Relaxed structures from a DFT study of interstitial H near the interface of Hf0.5Zr0.5O2/SiO2 on Si(001)

They can include metastable forms and reference structures, such as a clean host or a free molecule. Learned potentials proposed many of the starting structures, and made any amorphous part.

A periodic cell (H5Hf17O130Si122Zr16, charge -1), relaxed in r2SCAN:
290
Lattice="10.8885 0 0 0 10.8885 0 1.0861 -0.355 38.0228" pbc="T T T"
O 2.851 2.741 0.13
O 8.317 8.121 0.186
Si 4.03 3.867 0.296
Si 9.459 9.279 0.272
Si 1.593 1.741 0.426
Si 2.005 7.062 0.395
Si 4.104 9.398 0.427
Si 7.203 6.98 0.508
Si 7.509 1.81 0.583
Si 9.183 3.588 0.614
Si 2.829 0.063 1.624
Si 0.241 8.161 1.554
Si 8.484 0.031 1.725
Si 5.672 2.794 1.662
Si 3.03 5.475 1.733
Si 8.312 5.397 1.807
Si 5.635 8.207 1.751
Si 0.105 2.776 1.861
Si 4.271 1.391 2.989
Si 9.785 6.806 3.012
Si 1.531 9.545 3.011
Si 1.562 4.169 3.084
Si 4.345 6.817 3.141
Si 7.034 9.585 3.059
Si 9.786 1.306 3.204
Si 6.928 4.116 3.169
Si 5.631 0.041 4.398
Si 2.93 2.752 4.392
Si 2.914 8.203 4.401
Si 8.403 8.179 4.384
Si 0.259 -0.038 4.508
Si 8.35 2.718 4.453
Si 0.216 5.502 4.456
Si 5.648 5.48 4.546
Si 1.608 1.386 5.807
Si 6.983 1.377 5.799
Si 4.254 4.096 5.817
Si 9.734 4.102 5.792
Si 1.569 6.859 5.798
Si 7.055 6.852 5.821
Si 9.736 9.511 5.81
Si 4.286 9.558 5.782
Si 8.363 0.008 7.131
Si 2.955 0.036 7.181
Si 0.215 2.74 7.154
Si 5.639 2.746 7.157
Si 2.912 5.487 7.151
Si 8.392 5.465 7.175
Si 0.206 8.173 7.181
Si 5.66 8.206 7.161
Si 4.317 1.398 8.548
Si 9.716 1.368 8.5
Si 1.567 4.129 8.512
Si 7.002 4.102 8.516
Si 4.29 6.823 8.518
Si 1.571 9.545 8.518
Si 7.027 9.565 8.528
Si 9.739 6.82 8.554
Si 11.057 -0.014 9.859
Si 5.706 0.055 9.897
Si 8.342 2.717 9.868
Si 2.969 2.813 9.866
Si 5.646 5.458 9.884
Si 11.095 5.457 9.899
Si 2.943 8.197 9.884
Si 8.365 8.189 9.901
Si 1.571 1.397 11.09
Si 9.686 4.089 11.206
Si 1.559 6.844 11.244
Si 6.986 6.826 11.247
Si 4.359 9.557 11.216
Si 7.004 1.419 11.328
Si 4.351 4.106 11.316
Si 9.705 9.538 11.301
Si 2.983 0.116 12.425
Si 11.07 2.669 12.453
Si 2.966 5.536 12.588
Si 8.363 5.481 12.574
Si 8.324 -0.003 12.684
Si 5.679 8.205 12.656
Si 11.073 8.157 12.654
Si 5.78 2.856 12.767
Si 1.554 4.065 13.71
Si 1.671 9.624 13.746
Si 9.804 1.308 13.934
Si 4.318 1.369 13.918
Si 9.681 6.772 14.027
Si 4.199 6.955 14.042
Si 7.015 9.538 14.151
Si 7.229 4.356 14.306
Si 2.645 2.53 15.062
Si 10.978 5.151 15.119
Si 0.582 0.197 15.164
Si 3.277 8.815 15.214
Si 5.092 10.441 15.227
Si 8.836 2.943 15.253
H 8.155 5.291 15.313
Si 5.778 5.891 15.373
Si 8.165 7.88 15.487
O 1.586 1.407 15.618
O 10.083 3.911 15.784
O 6.759 7.125 15.844
H 0.904 5.814 16.166
O 3.071 3.336 16.42
H 5.372 -0.032 16.634
O 8.251 2.171 16.587
O 11.212 10.277 16.583
O 2.499 8.672 16.697
O 5.062 5.474 16.79
O 8.876 8.092 16.977
Si 1.286 9.369 17.536
O 6.511 3.609 17.879
Si 7.877 2.751 18.039
Si 2.611 3.37 17.964
O 10.042 5.918 17.987
O 1.096 3.979 18.123
Si 5.314 4.666 18.142
Si 9.783 7.509 18.186
O 11.217 8.255 18.224
O 2.677 1.88 18.571
O 9.235 3.494 18.585
Si 10.524 4.51 18.643
O 3.851 4.168 18.677
O 1.956 10.242 18.736
O 7.419 1.578 19.038
O 5.93 5.579 19.339
Si 2.067 0.755 19.533
O 9.016 7.731 19.642
O 0.572 1.282 19.923
O 6.649 10.12 20.014
O 10.758 4.802 20.222
Si 7.522 0.59 20.29
O 9.117 0.281 20.461
Si 6.373 5.219 20.846
O 2.935 0.601 20.894
Si 10.386 1.046 21.076
O 7.831 4.6 21.141
Si 9.216 8.015 21.224
Hf 6.001 8.828 21.327
O 5.3 4.166 21.5
O 6.349 6.696 21.546
O 10.394 8.984 21.565
O 7.084 1.238 21.699
O 3.277 5.771 21.718
Zr 9.751 4.498 21.819
O 10.035 2.432 21.919
O 4.149 8.258 21.956
O 7.869 8.601 22.044
O 9.365 6.633 22.123
O 2.856 3.16 22.208
Si 3.902 4.374 22.245
O 1.553 7.687 22.201
O 11.027 0.3 22.374
Si 3.025 7.193 22.427
O 5.417 10.288 22.614
Hf 3.148 1.058 22.796
Zr 0.686 9.241 23.147
O 11.315 4.813 23.186
O 2.579 9.989 23.317
Zr 7.596 6.65 23.362
Hf 6.586 0.87 23.579
O 4.896 1.952 23.616
O 1.6 1.826 23.778
O 3.849 4.598 23.908
O 6.468 5.027 23.872
Hf 10.437 1.563 23.978
O 8.417 1.983 24.049
O 8.868 4.887 23.981
O 3.343 7.204 24.102
O 5.883 7.623 24.111
Hf 1.853 3.836 24.222
Zr 4.44 9.208 24.167
O 11.48 7.846 24.727
Zr 10.436 6.037 24.786
O 8.726 7.474 24.845
O 10.625 10.648 24.798
O 6.254 10.161 24.934
Hf 5.042 5.941 25.04
O 3.719 0.333 25.127
Zr 7.526 3.631 25.073
O 10.993 3.086 25.307
O 1.397 5.483 25.52
O 6.581 1.691 25.591
Zr 4.54 2.22 25.784
O 2.7 3.026 25.966
O 5.593 4.039 25.99
Hf 2.152 7.325 26.072
O 3.711 8.768 26.093
O 6.708 6.284 26.38
O 3.771 6.048 26.577
O 8.627 9.755 26.595
O 9.787 6.004 26.671
Zr 6.825 -0.242 26.817
Hf 8.304 7.59 26.846
Hf 10.531 10.449 26.844
O 1.46 0.792 26.928
O 1.267 9.128 26.939
O 8 3.754 26.983
Zr 3.028 10.477 26.973
O 9.933 1.477 27.124
Hf 0.923 2.73 27.21
O 4.717 0.889 27.414
O 6.513 8.802 27.634
Zr 6.494 4.929 27.956
O 1.884 6.874 28.113
O 9.954 7.927 28.12
O 7.288 1.14 28.255
O 10.392 3.929 28.274
O 2.236 3.763 28.402
Hf 8.88 2.513 28.471
O 4.896 3.657 28.506
Zr 3.35 5.473 28.568
O 8.022 6.178 28.622
Hf 9.953 5.867 28.835
O 5.206 6.406 28.933
O 10.604 10.341 28.942
O 2.771 9.703 28.965
Zr 11.706 8.518 29.066
Zr 5.606 1.883 29.278
O 0.9 1.869 29.44
O 7.29 3.47 29.485
Hf 5.77 8.333 29.47
O 5.409 10.471 29.731
O 3.722 1.498 29.967
O 11.068 6.93 30.213
Hf 2.344 2.956 30.29
O 9.247 1.881 30.365
O 2.901 5.091 30.463
O 7.376 8.2 30.466
Hf 3.606 10.36 30.605
Zr 10.877 0.491 30.679
O 9.537 4.681 30.814
O 4.412 8.471 30.983
O 0.897 9.364 30.99
O 5.827 2.521 31.336
Zr 7.908 3.256 31.501
O 1.966 0.864 31.692
O 1.033 3.683 31.732
Si 10.564 4.509 32.04
Si 7.703 8.415 32.033
O 3.48 3.359 32.169
O 7.068 4.968 32.162
Hf 11.157 7.866 32.241
O 2.388 7.216 32.349
O 9.165 7.858 32.297
O 9.871 0.121 32.4
O 7.458 9.966 32.393
Si 4.822 2.601 32.617
Zr 2.503 5.177 32.571
O 7.78 1.712 32.732
O 11.213 5.816 32.721
O 3.209 9.841 32.784
O 6.497 7.614 32.866
Si 8.391 0.255 33.031
O 4.272 1.112 32.995
Hf 4.052 7.959 33.049
Si 2.753 0.48 33.086
O 9.746 3.602 33.15
O 4.727 5.958 33.055
Si 6.374 5.96 33.199
O 5.432 3.332 33.941
O 11.191 8.729 34.023
O 1.926 0.784 34.403
O 2.429 5.224 34.53
O 8.229 0.07 34.649
O 7.187 5.845 34.605
Si 9.974 3.446 34.813
O 3.405 7.641 34.907
O 11.501 2.888 35.143
O 8.778 2.516 35.333
O 9.254 7.477 35.328
O 3.475 2.559 35.409
O 9.634 4.921 35.367
Si 1.949 1.963 35.532
Si 5.102 2.819 35.474
Si 10.746 8.158 35.46
O 6.185 1.589 35.619
Si 8.486 6.07 35.573
Si 2.437 6.484 35.551
Si 7.796 1.256 35.662
O 11.815 7 35.828
O 5.431 3.833 36.706
O 10.8 9.247 36.69
O 1.862 1.28 36.995
O 2.87 5.914 37.006
O 7.868 6.005 37.069
O 8.154 0.803 37.156
H 5.837 9.612 37.235
H 10.75 3.646 37.301
O 4.108 7.908 37.966

A periodic cell (H5Hf17O130Si122Zr16, net moment 1 μB), relaxed in r2SCAN:
290
Lattice="10.8885 0 0 0 10.8885 0 1.0861 -0.355 38.0228" pbc="T T T"
O 2.84 2.751 0.146
O 8.305 8.135 0.203
Si 4.02 3.876 0.294
Si 9.451 9.289 0.271
Si 1.581 1.751 0.423
Si 1.996 7.067 0.391
Si 4.094 9.407 0.425
Si 7.194 6.989 0.506
Si 7.5 1.818 0.579
Si 9.172 3.598 0.61
Si 2.817 0.072 1.62
Si 0.231 8.168 1.55
Si 8.474 0.04 1.723
Si 5.661 2.802 1.659
Si 3.02 5.482 1.733
Si 5.624 8.214 1.749
Si 8.302 5.405 1.806
Si 0.092 2.784 1.859
Si 4.26 1.399 2.984
Si 9.775 6.816 3.008
Si 1.519 9.553 3.005
Si 1.55 4.177 3.08
Si 4.333 6.826 3.138
Si 7.023 9.593 3.055
Si 9.773 1.316 3.202
Si 6.913 4.126 3.163
Si 5.617 0.048 4.391
Si 8.334 2.729 4.441
Si 2.917 2.758 4.386
Si 2.901 8.211 4.393
Si 8.393 8.187 4.379
Si 0.246 -0.031 4.502
Si 0.204 5.51 4.45
Si 5.635 5.489 4.543
Si 1.594 1.392 5.8
Si 6.97 1.386 5.786
Si 4.24 4.103 5.812
Si 9.714 4.112 5.779
Si 1.558 6.868 5.792
Si 7.045 6.858 5.817
Si 9.725 9.518 5.806
Si 4.272 9.565 5.772
Si 8.35 0.022 7.119
Si 11.078 2.747 7.134
Si 5.627 2.751 7.147
Si 2.897 5.493 7.145
Si 5.648 8.214 7.148
Si 2.939 0.037 7.172
Si 8.381 5.471 7.175
Si 11.083 8.179 7.177
Si 4.302 1.403 8.531
Si 9.704 1.377 8.491
Si 1.527 4.141 8.486
Si 6.988 4.103 8.509
Si 4.281 6.831 8.505
Si 1.559 9.548 8.517
Si 7.014 9.578 8.508
Si 9.73 6.83 8.553
Si 11.042 -0.006 9.85
Si 2.92 2.81 9.818
Si 5.682 0.049 9.877
Si 8.338 2.725 9.866
Si 5.639 5.468 9.869
Si 11.081 5.463 9.901
Si 2.938 8.198 9.876
Si 8.351 8.21 9.883
Si 1.555 1.397 11.08
Si 4.275 4.134 11.249
Si 9.678 4.091 11.218
Si 1.567 6.838 11.24
Si 6.98 6.842 11.229
Si 4.351 9.556 11.21
Si 7.018 1.377 11.303
Si 9.694 9.551 11.295
Si 2.959 0.1 12.406
Si 11.075 2.677 12.447
Si 5.593 2.732 12.605
Si 2.964 5.545 12.619
Si 8.34 5.499 12.565
Si 5.675 8.204 12.646
Si 11.092 8.177 12.615
Si 8.31 -0.026 12.721
Si 1.546 4.056 13.728
Si 6.704 4.376 13.815
Si 1.684 9.606 13.758
Si 9.877 1.247 13.912
Si 4.268 1.316 13.943
Si 9.724 6.798 13.981
Si 4.218 6.986 14.064
Si 6.998 9.491 14.183
H 7.742 3.357 14.735
Si 2.632 2.528 15.084
Si 10.973 5.182 15.113
Si 0.614 0.161 15.183
Si 3.276 8.816 15.245
Si 5.774 5.865 15.34
Si 5.098 10.425 15.264
Si 9.021 2.749 15.399
Si 8.234 7.851 15.491
O 1.57 1.409 15.635
O 9.944 4.04 15.782
O 7.035 6.79 15.809
H 0.886 5.836 16.172
O 3.072 3.337 16.424
O 11.224 10.262 16.598
H 5.378 -0.008 16.657
O 8.42 2.046 16.732
O 5.08 5.438 16.748
O 2.506 8.67 16.721
O 8.919 8.103 16.972
Si 1.303 9.375 17.576
O 6.614 3.626 17.746
Si 2.646 3.372 17.984
O 10.073 5.933 18.005
Si 7.939 2.76 18.112
O 1.138 4.012 18.139
Si 5.388 4.637 18.109
Si 9.8 7.521 18.216
O 11.235 8.264 18.257
O 2.691 1.881 18.579
O 9.288 3.524 18.63
O 3.933 4.131 18.655
Si 10.576 4.548 18.702
O 1.979 10.259 18.751
O 7.369 1.678 19.143
O 6.011 5.537 19.301
Si 2.091 0.768 19.569
O 9.009 7.752 19.642
O 0.597 1.297 19.944
O 6.649 10.154 20.031
Si 7.53 0.612 20.336
O 10.813 4.849 20.264
O 9.134 0.319 20.417
Si 6.401 5.236 20.842
O 2.963 0.612 20.917
Si 10.391 1.065 21.084
O 7.854 4.611 21.144
Si 9.222 8.04 21.231
Hf 6.004 8.862 21.359
O 5.313 4.198 21.488
O 6.37 6.725 21.509
O 10.412 9.002 21.542
O 3.284 5.788 21.715
O 7.136 1.222 21.765
O 10.041 2.454 21.918
Zr 9.767 4.517 21.852
O 4.151 8.276 21.941
O 9.37 6.655 22.119
O 7.882 8.633 22.053
O 2.886 3.169 22.216
Si 3.918 4.396 22.25
O 1.558 7.703 22.201
O 11.001 0.309 22.386
Si 3.031 7.211 22.425
O 5.396 10.327 22.64
Hf 3.181 1.074 22.831
O 11.333 4.831 23.197
Zr 0.688 9.252 23.151
O 2.575 10.002 23.327
Zr 7.608 6.678 23.366
Hf 6.596 0.876 23.636
O 4.922 1.986 23.651
O 1.608 1.839 23.773
O 3.858 4.628 23.908
O 6.482 5.056 23.864
Hf 10.445 1.574 23.996
O 8.883 4.903 23.975
O 8.429 2.005 24.075
O 3.351 7.227 24.1
O 5.889 7.65 24.087
Hf 1.871 3.848 24.232
Zr 4.435 9.228 24.184
O 11.488 7.856 24.73
O 10.632 -0.23 24.808
Zr 10.447 6.048 24.803
O 8.735 7.486 24.85
Hf 5.053 5.964 25.037
O 6.257 10.164 24.961
O 3.727 0.354 25.126
Zr 7.535 3.652 25.077
O 11.007 3.103 25.314
O 1.41 5.495 25.532
O 6.597 1.7 25.628
Zr 4.557 2.24 25.824
O 2.712 3.038 25.971
O 5.604 4.06 25.975
Hf 2.16 7.338 26.08
O 3.718 8.782 26.104
O 6.716 6.298 26.375
O 3.783 6.064 26.577
O 8.63 9.766 26.608
O 9.794 6.013 26.681
Zr 6.824 -0.24 26.849
O 1.464 0.806 26.931
Hf 8.309 7.603 26.858
O 1.269 9.138 26.944
Hf 10.533 10.462 26.855
O 8.008 3.768 26.986
Zr 3.027 10.489 26.984
O 9.938 1.492 27.129
Hf 0.925 2.743 27.219
O 4.725 0.88 27.427
O 6.524 8.796 27.648
Zr 6.498 4.939 27.952
O 1.895 6.887 28.12
O 9.958 7.935 28.131
O 7.299 1.143 28.277
O 10.397 3.941 28.283
O 2.244 3.768 28.407
Hf 8.884 2.526 28.48
O 4.907 3.639 28.468
Zr 3.35 5.481 28.567
O 8.021 6.19 28.623
Hf 9.953 5.876 28.848
O 5.21 6.4 28.938
O 10.606 10.351 28.949
O 2.77 9.718 28.97
Zr 11.709 8.528 29.074
Zr 5.614 1.89 29.289
O 0.903 1.878 29.443
O 7.29 3.483 29.489
Hf 5.774 8.327 29.481
O 5.415 10.468 29.734
O 3.73 1.506 29.975
O 11.074 6.939 30.221
Hf 2.346 2.96 30.298
O 9.252 1.898 30.373
O 2.916 5.093 30.466
O 7.378 8.197 30.479
Hf 3.614 10.366 30.61
Zr 10.879 0.501 30.686
O 9.534 4.697 30.819
O 4.41 8.473 30.987
O 0.895 9.374 30.997
O 5.825 2.538 31.341
Zr 7.908 3.268 31.507
O 1.968 0.876 31.695
O 1.031 3.698 31.731
Si 10.563 4.523 32.044
Si 7.703 8.422 32.044
O 3.474 3.364 32.18
O 7.068 4.979 32.168
Hf 11.156 7.876 32.246
O 9.165 7.867 32.312
O 9.87 0.131 32.405
O 2.387 7.226 32.354
O 7.456 9.976 32.395
Si 4.82 2.611 32.623
Zr 2.502 5.188 32.572
O 7.776 1.723 32.737
O 11.211 5.826 32.729
O 3.211 9.851 32.787
O 6.494 7.625 32.878
Si 8.388 0.265 33.032
O 4.275 1.122 33.003
Si 2.755 0.49 33.088
O 4.724 5.966 33.06
Hf 4.051 7.968 33.054
O 9.745 3.611 33.152
Si 6.371 5.97 33.204
O 5.429 3.343 33.947
O 11.194 8.737 34.031
O 1.926 0.792 34.405
O 2.423 5.23 34.533
O 7.183 5.852 34.612
O 8.226 0.079 34.651
Si 9.971 3.455 34.814
O 3.402 7.647 34.914
O 11.497 2.898 35.15
O 8.777 2.525 35.341
O 9.252 7.486 35.339
O 3.472 2.567 35.421
O 9.632 4.929 35.373
Si 1.945 1.972 35.53
Si 5.098 2.828 35.475
Si 10.745 8.164 35.463
O 6.182 1.601 35.628
Si 8.483 6.077 35.573
Si 2.432 6.49 35.551
Si 7.793 1.266 35.66
O 11.813 7.01 35.843
O 5.424 3.841 36.712
O 10.793 9.256 36.696
O 1.852 1.289 36.997
O 2.866 5.916 37.009
O 7.864 6.011 37.072
O 8.147 0.809 37.158
H 5.827 9.622 37.235
H 10.744 3.66 37.302
O 4.096 7.917 37.974

A periodic cell (H5Hf17O130Si122Zr16, charge -1), relaxed in r2SCAN:
290
Lattice="10.8885 0 0 0 10.8885 0 1.0861 -0.355 38.0228" pbc="T T T"
O 2.84 2.752 0.14
O 8.307 8.133 0.198
Si 4.02 3.876 0.302
Si 9.451 9.289 0.279
Si 1.582 1.751 0.431
Si 1.996 7.069 0.402
Si 4.094 9.408 0.439
Si 7.195 6.99 0.514
Si 7.498 1.818 0.592
Si 9.17 3.596 0.623
Si 2.816 0.073 1.631
Si 0.23 8.169 1.561
Si 8.473 0.039 1.733
Si 5.659 2.802 1.669
Si 3.018 5.481 1.742
Si 8.3 5.406 1.816
Si 5.625 8.213 1.76
Si 0.093 2.782 1.868
Si 4.258 1.4 2.997
Si 9.774 6.816 3.02
Si 1.518 9.554 3.017
Si 1.549 4.176 3.091
Si 4.332 6.825 3.149
Si 7.024 9.592 3.068
Si 9.773 1.315 3.212
Si 6.911 4.128 3.173
Si 5.617 0.048 4.401
Si 8.332 2.729 4.448
Si 2.916 2.758 4.4
Si 2.9 8.211 4.402
Si 8.392 8.186 4.393
Si 0.246 -0.031 4.513
Si 0.203 5.51 4.46
Si 5.633 5.49 4.554
Si 1.593 1.391 5.814
Si 6.97 1.385 5.796
Si 4.241 4.104 5.826
Si 9.714 4.111 5.788
Si 1.556 6.867 5.802
Si 7.044 6.856 5.83
Si 9.727 9.518 5.819
Si 4.272 9.565 5.783
Si 8.351 0.024 7.127
Si 11.076 2.747 7.144
Si 2.939 0.037 7.184
Si 5.628 2.75 7.156
Si 2.895 5.494 7.154
Si 8.381 5.47 7.184
Si 5.648 8.214 7.159
Si 11.085 8.178 7.188
Si 4.304 1.401 8.541
Si 9.704 1.378 8.501
Si 1.521 4.144 8.494
Si 6.988 4.103 8.518
Si 4.28 6.83 8.514
Si 1.559 9.547 8.528
Si 7.013 9.583 8.516
Si 9.732 6.827 8.561
Si 2.923 2.814 9.819
Si 5.683 0.05 9.881
Si 11.043 -0.004 9.852
Si 8.339 2.726 9.873
Si 5.638 5.469 9.867
Si 11.079 5.463 9.905
Si 2.94 8.198 9.883
Si 8.35 8.209 9.885
Si 1.558 1.398 11.078
Si 9.681 4.092 11.227
Si 1.566 6.835 11.245
Si 6.978 6.837 11.226
Si 4.357 9.556 11.216
Si 7.02 1.373 11.309
Si 4.283 4.136 11.251
Si 9.697 9.553 11.296
Si 2.963 0.102 12.395
Si 11.079 2.675 12.436
Si 5.592 2.733 12.598
Si 2.972 5.545 12.615
Si 8.335 5.502 12.552
Si 5.677 8.2 12.637
Si 11.093 8.177 12.61
Si 8.314 -0.028 12.716
Si 1.549 4.054 13.718
Si 1.687 9.61 13.747
Si 6.694 4.386 13.803
Si 9.892 1.238 13.9
Si 4.269 1.315 13.935
Si 9.721 6.794 13.972
Si 4.224 6.985 14.057
Si 7 9.487 14.175
H 7.771 3.367 14.669
Si 2.635 2.526 15.071
Si 10.973 5.181 15.095
Si 0.623 0.161 15.171
Si 3.282 8.82 15.226
Si 5.1 10.425 15.249
Si 5.779 5.868 15.332
Si 9.033 2.754 15.364
Si 8.235 7.848 15.479
O 1.576 1.409 15.636
O 9.95 4.041 15.781
O 7.037 6.791 15.817
H 0.883 5.839 16.155
O 3.076 3.333 16.418
H 5.387 -0.009 16.642
O 11.227 10.262 16.59
O 8.393 2.069 16.692
O 5.082 5.437 16.744
O 2.511 8.666 16.709
O 8.922 8.105 16.966
Si 1.308 9.372 17.559
O 6.594 3.615 17.771
Si 2.642 3.371 17.972
O 10.072 5.933 18.003
Si 7.932 2.754 18.088
O 1.131 4.004 18.131
Si 5.375 4.64 18.105
Si 9.804 7.522 18.203
O 11.24 8.264 18.25
O 2.692 1.884 18.581
O 9.281 3.516 18.613
O 3.918 4.141 18.652
Si 10.568 4.54 18.686
O 1.984 10.256 18.741
O 7.392 1.647 19.111
O 5.996 5.541 19.303
Si 2.092 0.762 19.559
O 9.016 7.749 19.638
O 0.596 1.287 19.938
O 6.655 10.141 20.021
Si 7.535 0.6 20.32
O 10.802 4.833 20.253
O 9.137 0.302 20.424
Si 6.396 5.226 20.838
O 2.961 0.608 20.911
Si 10.394 1.056 21.081
O 7.85 4.6 21.138
Si 9.222 8.03 21.227
Hf 6.005 8.849 21.347
O 5.311 4.188 21.489
O 6.367 6.711 21.514
O 10.409 8.991 21.55
O 7.133 1.221 21.743
O 3.285 5.78 21.724
Zr 9.764 4.509 21.844
O 10.043 2.445 21.914
O 4.151 8.268 21.939
O 7.88 8.62 22.047
O 9.367 6.645 22.115
O 2.881 3.165 22.216
O 1.558 7.694 22.203
Si 3.919 4.387 22.254
O 11.007 0.304 22.384
Si 3.032 7.205 22.429
O 5.417 10.306 22.628
Hf 3.177 1.069 22.826
O 11.328 4.825 23.194
Zr 0.69 9.247 23.152
O 2.577 9.996 23.317
Zr 7.603 6.668 23.365
Hf 6.604 0.869 23.618
O 4.93 1.974 23.624
O 1.606 1.836 23.775
O 3.862 4.613 23.914
O 6.477 5.046 23.872
Hf 10.445 1.571 23.992
O 8.878 4.899 23.976
O 8.43 2 24.066
O 3.351 7.221 24.102
O 5.889 7.64 24.091
Hf 1.867 3.844 24.232
Zr 4.437 9.227 24.182
O 11.485 7.856 24.731
O 10.633 -0.231 24.808
Zr 10.444 6.045 24.799
O 8.732 7.484 24.846
Hf 5.051 5.96 25.045
O 6.256 10.164 24.956
O 3.727 0.349 25.109
Zr 7.528 3.643 25.08
O 11.001 3.101 25.311
O 1.406 5.496 25.527
O 6.595 1.7 25.611
Zr 4.542 2.232 25.791
O 2.7 3.043 25.977
O 5.6 4.058 25.996
Hf 2.157 7.34 26.084
O 3.719 8.779 26.104
O 6.712 6.304 26.38
O 3.777 6.064 26.581
O 8.627 9.771 26.606
O 9.793 6.018 26.679
Zr 6.809 -0.233 26.845
O 1.461 0.809 26.936
Hf 8.307 7.61 26.854
O 1.268 9.141 26.944
Hf 10.53 10.463 26.855
O 8.008 3.771 26.986
Zr 3.032 10.496 26.977
O 9.937 1.494 27.129
Hf 0.926 2.745 27.217
O 4.742 0.886 27.421
O 6.527 8.8 27.65
Zr 6.497 4.943 27.957
O 1.888 6.887 28.121
O 9.958 7.942 28.126
O 7.302 1.151 28.273
O 10.396 3.946 28.282
O 2.238 3.776 28.411
Hf 8.884 2.529 28.478
O 4.894 3.682 28.516
Zr 3.356 5.484 28.575
O 8.024 6.196 28.623
Hf 9.955 5.883 28.842
O 5.211 6.417 28.94
O 2.768 9.719 28.97
O 10.605 10.355 28.951
Zr 11.71 8.532 29.073
Zr 5.609 1.898 29.274
O 0.901 1.883 29.448
O 7.291 3.487 29.487
Hf 5.776 8.339 29.482
O 5.415 10.475 29.735
O 3.726 1.509 29.966
O 11.068 6.946 30.222
Hf 2.347 2.967 30.296
O 9.25 1.9 30.374
O 2.901 5.106 30.471
O 7.38 8.206 30.481
Hf 3.611 10.371 30.607
Zr 10.879 0.505 30.687
O 9.536 4.697 30.822
O 4.411 8.48 30.991
O 0.896 9.378 30.999
O 5.828 2.537 31.339
Zr 7.907 3.269 31.504
O 1.97 0.879 31.695
O 1.033 3.696 31.738
Si 10.564 4.522 32.047
Si 7.705 8.427 32.046
O 3.48 3.372 32.175
O 7.069 4.982 32.169
Hf 11.157 7.88 32.247
O 9.166 7.87 32.314
O 9.871 0.136 32.408
O 2.386 7.23 32.358
O 7.458 9.98 32.401
Si 4.824 2.615 32.62
Zr 2.502 5.191 32.575
O 7.778 1.727 32.739
O 11.213 5.828 32.728
O 3.212 9.855 32.79
O 6.496 7.628 32.879
Si 8.39 0.27 33.036
O 4.275 1.127 33.002
Si 2.756 0.494 33.089
O 4.727 5.971 33.061
Hf 4.051 7.972 33.055
O 9.747 3.615 33.157
Si 6.373 5.973 33.205
O 5.43 3.346 33.947
O 11.191 8.741 34.032
O 1.926 0.797 34.406
O 2.428 5.236 34.536
O 7.185 5.856 34.613
O 8.229 0.084 34.656
Si 9.973 3.459 34.819
O 3.404 7.652 34.916
O 11.499 2.9 35.152
O 8.776 2.53 35.343
O 9.252 7.489 35.339
O 3.472 2.571 35.418
O 9.633 4.933 35.375
Si 1.947 1.974 35.536
Si 5.099 2.831 35.479
Si 10.745 8.169 35.467
O 6.183 1.603 35.626
Si 8.483 6.081 35.579
Si 2.436 6.495 35.556
Si 7.794 1.27 35.667
O 11.814 7.013 35.838
O 5.424 3.843 36.715
O 10.795 9.257 36.7
O 1.855 1.289 36.999
O 2.866 5.923 37.013
O 7.864 6.015 37.076
O 8.147 0.815 37.163
H 5.826 9.621 37.246
H 10.734 3.656 37.31
O 4.098 7.917 37.98
